Relaxed structures: P42/mnm MgF2(101) on P-3m1 MgO2H2(0001)

2 cells of MgF2(101) on 6 of MgO2H2(0001), with [10-1] along [1-100]; the film is strained by +2.0% and −1.7% in the plane and −0.1% along its normal. The learned potential PET-MAD placed the film on the substrate, for up to three pairs of terminations. DFT then relaxed up to 6 Å on each side of the interface, with the rest of the substrate held and the rest of the film rigid, and the same atoms of each slab alone.

The interface (64 F, 48 H, 56 Mg and 48 O atoms), relaxed in r2SCAN+rVV10:
216
Lattice="0 5.4035 0 -9.3592 0 0 0 0 51.84" pbc="T T F"
H -7.788 0.891 6.684
H -4.668 0.891 6.684
H -1.549 0.891 6.684
H -9.348 3.593 6.684
H -6.228 3.593 6.684
H -3.109 3.593 6.684
O -7.794 0.896 7.639
O -4.675 0.896 7.639
O -1.555 0.896 7.639
O -9.354 3.598 7.639
O -6.234 3.598 7.639
O -3.115 3.598 7.639
Mg -7.795 2.698 8.662
Mg -4.675 2.698 8.662
Mg -1.555 2.698 8.662
Mg -9.355 5.399 8.662
Mg -6.235 5.399 8.662
Mg -3.115 5.399 8.662
O -9.353 1.796 9.709
O -6.233 1.796 9.709
O -3.113 1.796 9.709
O -7.793 4.498 9.709
O -4.673 4.498 9.709
O -1.553 4.498 9.709
H -9.357 1.798 10.668
H -6.237 1.798 10.668
H -3.118 1.798 10.668
H -7.797 4.5 10.668
H -4.678 4.5 10.668
H -1.558 4.5 10.668
H -7.799 0.901 11.289
H -4.68 0.901 11.289
H -1.56 0.901 11.289
H -6.239 3.602 11.289
H -3.12 3.602 11.289
H 0 3.602 11.289
O -7.799 0.901 12.254
O -4.68 0.901 12.254
O -1.56 0.901 12.254
O -6.239 3.602 12.254
O -3.12 3.602 12.254
O 0 3.602 12.254
Mg -6.239 0 13.291
Mg -3.12 0 13.291
Mg 0 0 13.291
Mg -7.799 2.702 13.291
Mg -4.68 2.702 13.291
Mg -1.56 2.702 13.291
O -6.239 1.801 14.329
O -3.12 1.801 14.329
O 0 1.801 14.329
O -7.799 4.503 14.329
O -4.68 4.503 14.329
O -1.56 4.503 14.329
H -6.239 1.801 15.294
H -3.12 1.801 15.294
H 0 1.801 15.294
H -7.799 4.503 15.294
H -4.68 4.503 15.294
H -1.56 4.503 15.294
H -7.799 0.901 15.862
H -4.68 0.901 15.862
H -1.56 0.901 15.862
H -6.239 3.602 15.862
H -3.12 3.602 15.862
H 0 3.602 15.862
O -7.799 0.901 16.827
O -4.68 0.901 16.827
O -1.56 0.901 16.827
O -6.239 3.602 16.827
O -3.12 3.602 16.827
O 0 3.602 16.827
Mg -6.239 0 17.865
Mg -3.12 0 17.865
Mg 0 0 17.865
Mg -7.799 2.702 17.865
Mg -4.68 2.702 17.865
Mg -1.56 2.702 17.865
O -6.239 1.801 18.903
O -3.12 1.801 18.903
O 0 1.801 18.903
O -7.799 4.503 18.903
O -4.68 4.503 18.903
O -1.56 4.503 18.903
H -6.236 1.701 19.859
H -3.025 1.835 19.858
H -0.09 1.869 19.857
H -1.558 4.403 19.859
H -4.774 4.534 19.859
H -7.709 4.574 19.857
H -1.528 0.769 20.473
H -4.541 0.931 20.492
H -7.946 0.968 20.499
H -6.269 3.47 20.473
H -3.249 3.636 20.492
H -9.202 3.667 20.499
O -4.649 0.879 21.446
O -1.55 0.878 21.428
O -6.241 3.579 21.428
O -3.14 3.581 21.446
O -7.824 0.898 21.45
O -9.325 3.6 21.45
Mg -1.557 2.681 22.403
Mg -6.233 5.382 22.402
Mg -7.789 2.694 22.522
Mg -4.675 2.668 22.513
Mg -3.115 5.37 22.514
Mg -0.001 5.396 22.521
O -6.243 1.742 23.468
O -3.082 1.764 23.542
O -1.547 4.444 23.468
O -4.707 4.466 23.54
O -9.348 1.795 23.584
O -7.801 4.498 23.585
H -2.769 1.69 24.445
H -6.255 1.856 24.418
H -0.295 2.259 24.367
H -5.016 4.391 24.444
H -1.527 4.562 24.418
H -7.494 4.964 24.367
F -1.29 2.57 26.021
F -6.478 5.273 26.021
F -5.894 2.583 26.077
F -1.873 5.286 26.079
Mg -0.464 1.005 26.71
Mg -7.301 3.707 26.711
Mg -5.123 0.999 26.751
Mg -2.642 3.7 26.752
F -3.577 2.042 27.406
F -8.271 2.061 27.367
F -4.186 4.747 27.406
F -8.851 4.764 27.368
F -5.925 0.896 28.539
F -1.225 0.906 28.532
F -6.539 3.608 28.533
F -1.84 3.599 28.54
Mg -7.409 1.978 29.216
Mg -2.714 1.972 29.232
Mg -5.049 4.674 29.232
Mg -0.354 4.68 29.215
F -8.274 0.368 29.977
F -3.598 0.367 29.98
F -8.848 3.071 29.975
F -4.165 3.07 29.979
F -6.504 1.915 31.006
F -1.822 1.912 31.014
F -5.942 4.614 31.013
F -1.259 4.617 31.006
Mg -7.391 0.311 31.765
Mg -2.711 0.311 31.765
Mg -5.052 3.014 31.763
Mg -0.372 3.014 31.763
F -8.793 1.458 32.538
F -4.114 1.458 32.538
F -8.327 4.156 32.539
F -3.647 4.156 32.539
F -6.451 0.227 33.513
F -1.772 0.227 33.513
F -5.989 2.933 33.512
F -1.31 2.933 33.512
Mg -5.052 1.375 34.286
Mg -0.372 1.375 34.286
Mg -7.391 4.076 34.289
Mg -2.711 4.076 34.289
F -8.327 2.516 35.062
F -3.647 2.516 35.062
F -8.793 5.222 35.061
F -4.114 5.222 35.061
F -5.989 1.294 36.035
F -1.31 1.294 36.035
F -6.451 3.991 36.036
F -1.772 3.991 36.036
Mg -7.391 2.436 36.812
Mg -2.711 2.436 36.812
Mg -5.052 5.139 36.809
Mg -0.372 5.139 36.809
F -8.327 0.877 37.586
F -3.647 0.877 37.586
F -8.793 3.583 37.585
F -4.114 3.583 37.585
F -6.451 2.352 38.559
F -1.772 2.352 38.559
F -5.989 5.058 38.559
F -1.31 5.058 38.559
Mg -7.391 0.797 39.336
Mg -2.711 0.797 39.336
Mg -5.052 3.5 39.333
Mg -0.372 3.5 39.333
F -8.793 1.944 40.108
F -4.114 1.944 40.108
F -8.327 4.641 40.109
F -3.647 4.641 40.109
F -6.479 0.734 41.106
F -1.799 0.734 41.106
F -5.963 3.438 41.106
F -1.284 3.438 41.106
Mg -5.07 1.856 41.87
Mg -0.39 1.856 41.87
Mg -7.373 4.556 41.872
Mg -2.693 4.556 41.872
F -8.821 0.268 42.578
F -4.141 0.268 42.578
F -8.3 2.969 42.578
F -3.62 2.969 42.578
F -5.953 1.765 43.708
F -1.274 1.765 43.708
F -6.491 4.466 43.709
F -1.812 4.466 43.709
Mg -4.924 0.137 44.361
Mg -0.244 0.137 44.361
Mg -7.52 2.838 44.363
Mg -2.84 2.838 44.363
F -8.313 1.314 45.143
F -3.633 1.314 45.143
F -8.814 4.013 45.143
F -4.134 4.013 45.143

The strained slab of P42/mnm MgF2(101) alone (64 F and 32 Mg atoms), relaxed in r2SCAN+rVV10:
96
Lattice="0 5.4035 0 -9.3592 0 0 0 0 33.6" pbc="T T F"
F -5.956 2.514 7.217
F -1.277 2.514 7.217
F -6.479 5.216 7.217
F -1.799 5.216 7.217
Mg -5.176 0.978 7.979
Mg -0.496 0.978 7.979
Mg -7.26 3.68 7.979
Mg -2.58 3.68 7.979
F -8.285 2.045 8.632
F -3.606 2.046 8.633
F -8.83 4.747 8.633
F -4.15 4.747 8.632
F -5.941 0.855 9.773
F -1.262 0.855 9.773
F -6.494 3.556 9.774
F -1.814 3.557 9.773
Mg -7.408 1.952 10.467
Mg -2.728 1.952 10.467
Mg -5.027 4.655 10.466
Mg -0.347 4.655 10.466
F -8.283 0.357 11.229
F -3.604 0.357 11.229
F -8.831 3.059 11.228
F -4.152 3.059 11.228
F -6.493 1.894 12.246
F -1.814 1.895 12.247
F -5.942 4.597 12.246
F -1.262 4.597 12.246
Mg -7.387 0.299 13.01
Mg -2.707 0.299 13.01
Mg -5.048 3.002 13.008
Mg -0.368 3.002 13.008
F -8.79 1.446 13.783
F -4.11 1.446 13.783
F -8.323 4.143 13.784
F -3.644 4.143 13.784
F -6.447 0.214 14.758
F -1.768 0.214 14.758
F -5.985 2.921 14.757
F -1.306 2.921 14.757
Mg -5.048 1.363 15.531
Mg -0.368 1.363 15.531
Mg -7.387 4.063 15.534
Mg -2.707 4.063 15.534
F -8.323 2.504 16.307
F -3.644 2.504 16.307
F -8.79 5.21 16.306
F -4.11 5.21 16.306
F -5.985 1.281 17.28
F -1.306 1.281 17.28
F -6.447 3.979 17.281
F -1.768 3.979 17.281
Mg -7.387 2.424 18.057
Mg -2.707 2.424 18.057
Mg -5.048 5.127 18.055
Mg -0.368 5.127 18.055
F -8.323 0.865 18.831
F -3.644 0.865 18.831
F -8.79 3.571 18.83
F -4.11 3.571 18.83
F -6.447 2.339 19.805
F -1.768 2.339 19.805
F -5.985 5.045 19.803
F -1.306 5.045 19.803
Mg -7.387 0.785 20.581
Mg -2.707 0.785 20.581
Mg -5.048 3.488 20.578
Mg -0.368 3.488 20.578
F -8.79 1.931 21.353
F -4.11 1.931 21.353
F -8.323 4.629 21.354
F -3.644 4.629 21.354
F -6.475 0.722 22.351
F -1.795 0.722 22.351
F -5.96 3.426 22.351
F -1.28 3.426 22.351
Mg -5.066 1.843 23.116
Mg -0.386 1.843 23.116
Mg -7.369 4.544 23.117
Mg -2.689 4.544 23.117
F -8.817 0.256 23.823
F -4.138 0.256 23.823
F -8.296 2.956 23.823
F -3.616 2.956 23.823
F -5.949 1.753 24.953
F -1.27 1.753 24.953
F -6.487 4.454 24.954
F -1.808 4.454 24.954
Mg -4.92 0.125 25.606
Mg -0.24 0.125 25.606
Mg -7.516 2.826 25.608
Mg -2.836 2.826 25.608
F -8.309 1.302 26.388
F -3.629 1.302 26.388
F -8.81 4.001 26.388
F -4.13 4.001 26.388
